Relaxed surfaces of AgTeSbO6 (Imma)

Miller indices refer to the conventional cell with roughly a = 7.2 Å, b = 7.1 Å, c = 10.1 Å. A slab's termination, or an adsorbate's site, needn't be the most stable one. Unless it was free, the lattice is the bulk crystal's, which may come from another functional.

A (011) slab (4 Ag, 24 O, 4 Sb and 4 Te atoms), relaxed in r2SCAN with the first 15 atoms held:
36
Lattice="7.2056 0 0 -3.603 6.2401 0 0 0 26.1428" pbc="T T F"
Sb 0.073 2.038 11.151
Ag 3.675 2.038 11.151
Te -1.729 5.158 11.151
Sb 1.874 5.158 11.151
O -1.363 3.328 11.574
O 1.53 3.277 11.603
O 0.039 5.757 11.574
O -2.132 5.391 13.017
O 0.083 1.571 13.071
O 2.283 5.383 13.071
Ag 1.889 3.07 14.087
Te -3.516 6.19 14.087
O 1.494 0.756 15.103
O 3.695 4.568 15.103
O 5.909 0.748 15.157
O 4.029 0.11 7.525
Te 0.12 4.607 8.119
Ag 5.509 1.305 8.439
O -0.086 2.504 9.244
O 1.617 4.756 9.254
O -1.367 5.014 9.256
O 1.521 0.753 10.78
O 5.786 0.791 10.794
O 3.718 4.561 10.755
O 3.734 0.243 16.401
O 2.183 2.872 16.505
O 5.137 2.781 16.698
Ag 0.052 4.033 16.743
Sb 1.959 0.93 17.017
Te 5.467 0.886 17.03
Sb 3.691 4.079 16.967
O 0.064 1.479 17.556
O -2.07 5.295 17.569
O 2.271 5.307 17.594
O 3.252 1.776 18.553
O 4.439 1.073 18.808

A (011) slab (8 Ag, 48 O, 8 Sb and 8 Te atoms), relaxed in r2SCAN:
72
Lattice="7.2054 0 0 0 12.4805 0 0 0 26.1428" pbc="T T F"
Te 0 12.422 7.274
Ag 0 6.288 7.711
O 0 1.647 8.065
O 1.414 11.552 8.106
O 5.792 11.552 8.106
O 1.872 5.816 8.306
O 5.333 5.816 8.306
O 3.603 7.369 8.595
O 1.356 3.393 9.592
O 5.849 3.393 9.592
O 3.603 12.05 9.593
O 2.191 9.488 9.773
O 5.014 9.488 9.773
Te 0 2.134 10.034
Ag 3.603 2.112 10.074
Sb 1.842 11.406 10.091
Sb 5.363 11.406 10.091
Sb 1.805 5.281 10.201
Sb 5.401 5.281 10.201
O 1.414 0.866 10.258
O 5.791 0.866 10.258
O 0 5.969 10.286
Te 3.603 8.242 10.278
O 3.603 4.539 10.373
O 0 10.846 10.525
Ag 0 8.34 10.749
O 2.232 7.07 10.941
O 4.973 7.07 10.941
O 0 2.376 11.94
O 2.227 11.372 12.018
O 4.978 11.372 12.018
O 1.518 4.644 12.084
O 5.687 4.644 12.084
O 3.603 8.92 12.091
Ag 0 10.378 13.034
Te 0 3.957 13.06
Ag 3.603 4.116 13.109
Te 3.603 10.537 13.082
O 1.376 3.122 14.125
O 5.83 3.122 14.125
O 0 5.573 14.052
O 2.085 9.849 14.059
O 5.121 9.849 14.059
O 3.603 12.117 14.203
O 1.371 7.424 15.202
O 5.835 7.424 15.202
Ag 3.603 6.154 15.394
O 3.603 3.648 15.618
O 0 9.954 15.77
O 2.189 1.147 15.885
O 5.017 1.147 15.885
Te 0 6.251 15.865
O 3.603 8.525 15.857
Sb 1.798 9.212 15.941
Sb 5.407 9.212 15.941
Sb 1.76 3.088 16.052
Sb 5.445 3.088 16.052
Ag 0 12.382 16.069
Te 3.603 12.359 16.109
O 1.412 5.005 16.37
O 5.794 5.005 16.37
O 0 2.444 16.55
O 2.246 11.1 16.551
O 4.959 11.1 16.551
O 0 7.125 17.548
O 1.73 8.677 17.836
O 5.475 8.677 17.836
O 2.189 2.941 18.037
O 5.016 2.941 18.037
O 3.603 0.366 18.078
Ag 3.603 8.205 18.432
Te 3.603 2.071 18.868

A (011) slab (4 Ag, 24 O, 4 Sb and 4 Te atoms), relaxed in r2SCAN with the first 15 atoms held:
36
Lattice="7.2056 0 0 -3.603 6.2401 0 0 0 24.7287" pbc="T T F"
O 0.077 2.496 10.783
O 1.479 4.925 10.783
O -1.414 4.976 10.754
Sb -1.758 3.095 11.206
Te 1.845 3.095 11.206
Ag -3.559 6.215 11.206
Sb 0.043 6.215 11.206
O 2.211 1.265 11.628
O 3.613 3.693 11.628
O 5.104 1.213 11.657
O -1.349 3.32 13.126
O 1.442 3.328 13.071
O 0.053 5.748 13.126
Ag 5.462 1.006 14.141
Te 0.058 4.126 14.141
O 4.778 1.402 6.956
O 2.198 1.122 7.329
O 3.73 3.775 7.329
Ag -2.252 5.46 7.584
Te 3.623 2.068 8.24
O 3.698 0.461 9.333
O 5.052 2.807 9.333
O 2.232 2.871 9.357
O 0.094 2.405 15.127
O 1.567 4.956 15.127
O -1.174 4.838 15.435
O 1.855 0.798 16.746
O 3.839 4.235 16.746
Ag 3.993 1.855 16.91
Sb 0.349 1.96 16.982
Sb 2.08 4.958 16.982
Te -1.516 5.035 17.328
O 6.417 0.455 17.476
O -1.134 3.04 17.61
O 0.403 5.702 17.61
O 1.603 3.234 17.764

A (013) slab (8 Ag, 48 O, 8 Sb and 8 Te atoms), relaxed in r2SCAN with the first 27 atoms held:
72
Lattice="7.2054 0 0 -3.6027 11.914 0 0 0 26.7011" pbc="T T F"
O 3.603 7.348 11.355
O -1.402 8.863 11.502
O 1.402 8.863 11.502
O 0 11.051 11.922
Ag 0 1.054 12.065
Te 3.603 1.054 12.065
Sb -1.801 7.011 12.065
Sb 1.801 7.011 12.065
O 3.603 2.972 12.209
O 2.201 5.16 12.628
O 5.005 5.16 12.628
O 0 6.675 12.775
O 2.201 0.846 13.351
O 5.005 0.846 13.351
Ag 0 4.296 13.603
Te 3.603 4.296 13.603
O -2.201 7.747 13.855
O 2.201 7.747 13.855
O 0 1.918 14.431
O 2.201 3.433 14.578
O 5.005 3.433 14.578
O 3.603 5.621 14.997
Sb 1.801 1.581 15.141
Sb 5.404 1.581 15.141
Ag 0 7.538 15.141
Te 3.603 7.538 15.141
O 3.603 9.456 15.284
O 0.967 0.916 7.264
Te 0.411 2.949 7.594
O 1.448 6.402 7.728
O -1.478 6.602 7.764
O 3.72 0.747 8.227
O 5.925 2.189 8.152
Ag 3.591 6.53 8.186
O -0.198 4.422 8.833
Sb 1.89 0.626 8.947
Te -0.004 6.408 8.907
O 1.66 2.642 8.958
Sb 5.423 0.557 9.084
O 0.027 8.398 9.123
O -1.389 10.631 9.47
O 1.485 10.603 9.56
O 0.024 0.215 9.728
O -1.372 6.193 10.346
O 1.322 6.226 10.335
Ag 3.642 9.648 10.461
Te -0.001 9.699 10.484
Ag 5.732 3.774 10.621
O 2.218 1.178 10.824
O 5.016 1.426 10.776
O -2.206 11.626 15.723
O 2.194 11.621 15.724
O 3.604 1.192 15.804
Ag -0.005 10.719 16.362
O 2.192 7.242 16.453
O 5.001 7.25 16.471
Te 3.599 10.814 16.706
O 1.338 2.338 16.877
O 5.867 2.344 16.873
O -0.001 8.498 17.364
O 2.208 9.934 17.742
O -2.201 9.953 17.734
O -0.012 0.157 18.16
Sb -1.812 8.11 18.164
Sb 1.809 8.092 18.155
Te -0.003 2.068 18.266
O 3.601 7.718 18.945
Ag 3.599 2.36 18.964
O 1.395 2.398 19.422
O 5.801 2.399 19.42
O -0.66 7.11 19.584
O 0.663 7.525 19.798

A (010) slab (6 Ag, 36 O, 6 Sb and 6 Te atoms), relaxed in r2SCAN with the first 18 atoms held:
54
Lattice="7.2054 0 0 0 10.2108 0 0 0 23.733" pbc="T T F"
O 2.201 6.356 10.788
O 5.005 6.356 10.788
O 1.402 8.96 10.788
O 5.803 8.96 10.788
Te 0 0 11.151
Ag 3.603 0 11.151
Ag 0 5.105 11.151
Te 3.603 5.105 11.151
O 1.402 1.251 11.513
O 5.803 1.251 11.513
O 2.201 3.855 11.513
O 5.005 3.855 11.513
O 3.603 1.767 12.945
Sb 1.801 2.553 12.945
Sb 5.404 2.553 12.945
O 0 3.338 12.945
O 3.603 5.797 12.945
O 0 9.519 12.945
O 1.322 1.236 6.93
O 5.883 1.236 6.93
Ag 3.603 1.97 6.928
Ag 0 3.136 6.928
O 2.281 3.87 6.93
O 4.925 3.87 6.93
Te 0 0.09 7.665
Te 3.603 5.015 7.665
O 2.248 6.344 7.863
O 4.957 6.344 7.863
O 1.355 8.973 7.863
O 5.851 8.973 7.863
Sb 1.801 7.658 9.31
Sb 5.404 7.658 9.31
O 0 0.816 9.389
O 3.603 4.289 9.389
O 0 6.885 9.375
O 3.603 8.431 9.375
Ag 0 5.296 14.287
Ag 3.603 10.02 14.287
O 1.39 1.288 14.388
O 5.815 1.288 14.388
O 2.213 3.817 14.388
O 4.993 3.817 14.388
Te 0 0.031 14.76
Te 3.603 5.075 14.76
O 2.029 6.36 14.839
O 5.176 6.36 14.839
O 1.574 8.957 14.839
O 5.632 8.957 14.839
Sb 1.801 7.658 16.231
Sb 5.404 7.658 16.231
O 3.603 5.109 16.57
O 0 10.208 16.57
O 0 7.203 16.911
O 3.603 8.113 16.911

A (112) slab (6 Ag, 36 O, 6 Sb and 6 Te atoms), relaxed in r2SCAN with the first 18 atoms held:
54
Lattice="7.2056 0 0 -0.0288 10.1695 0 0 0 23.855" pbc="T T F"
O 4.995 6.362 10.815
O 5.764 8.879 10.803
O 2.102 6.336 10.869
O 1.349 8.904 10.852
Sb 3.559 5.064 11.215
Ag 7.162 5.064 11.215
Te 7.148 10.149 11.215
O 1.355 1.249 11.627
O 5.77 1.225 11.579
O 2.123 3.767 11.615
O 5.016 3.792 11.561
O 3.525 1.784 13.017
Te 1.758 2.517 13.016
Sb 5.36 2.517 13.016
O 7.196 3.249 13.016
Ag 1.743 7.601 13.016
O 7.143 9.411 12.981
O 3.549 5.792 13.052
O 3.358 5.519 5.761
O 0.905 0.966 6.61
O 4.25 3.486 7.08
Ag 3.008 0.442 7.18
Te 3.589 5.2 7.509
O 5.162 0.869 7.675
Sb 6.989 0.025 7.752
O 5.862 8.594 7.86
O 5.094 6.185 8.048
O 1.349 8.953 8.032
O 2.075 6.159 8.08
Ag 4.702 2.499 8.816
O 3.63 8.251 9.292
O 3.576 4.293 9.353
Sb 1.754 7.626 9.379
Te 5.391 7.575 9.405
O 0.014 0.801 9.498
O 7.141 6.837 9.516
O 1.411 1.249 14.389
O 5.643 1.162 14.386
O 2.167 3.709 14.501
O 4.878 3.77 14.649
O 1.851 6.269 14.705
Ag 3.495 10.062 14.681
Te 3.458 5.079 14.806
Sb 7.143 10.149 14.902
O 4.954 6.356 15.154
O 1.385 8.832 15.267
O 5.642 8.815 15.394
Ag 6.152 2.613 16.316
Sb 1.827 7.239 16.344
O 7.101 0.71 16.647
O 3.045 5.396 16.66
Te 5.294 7.477 16.652
O 3.413 8.182 16.873
O 0.199 6.962 17.21
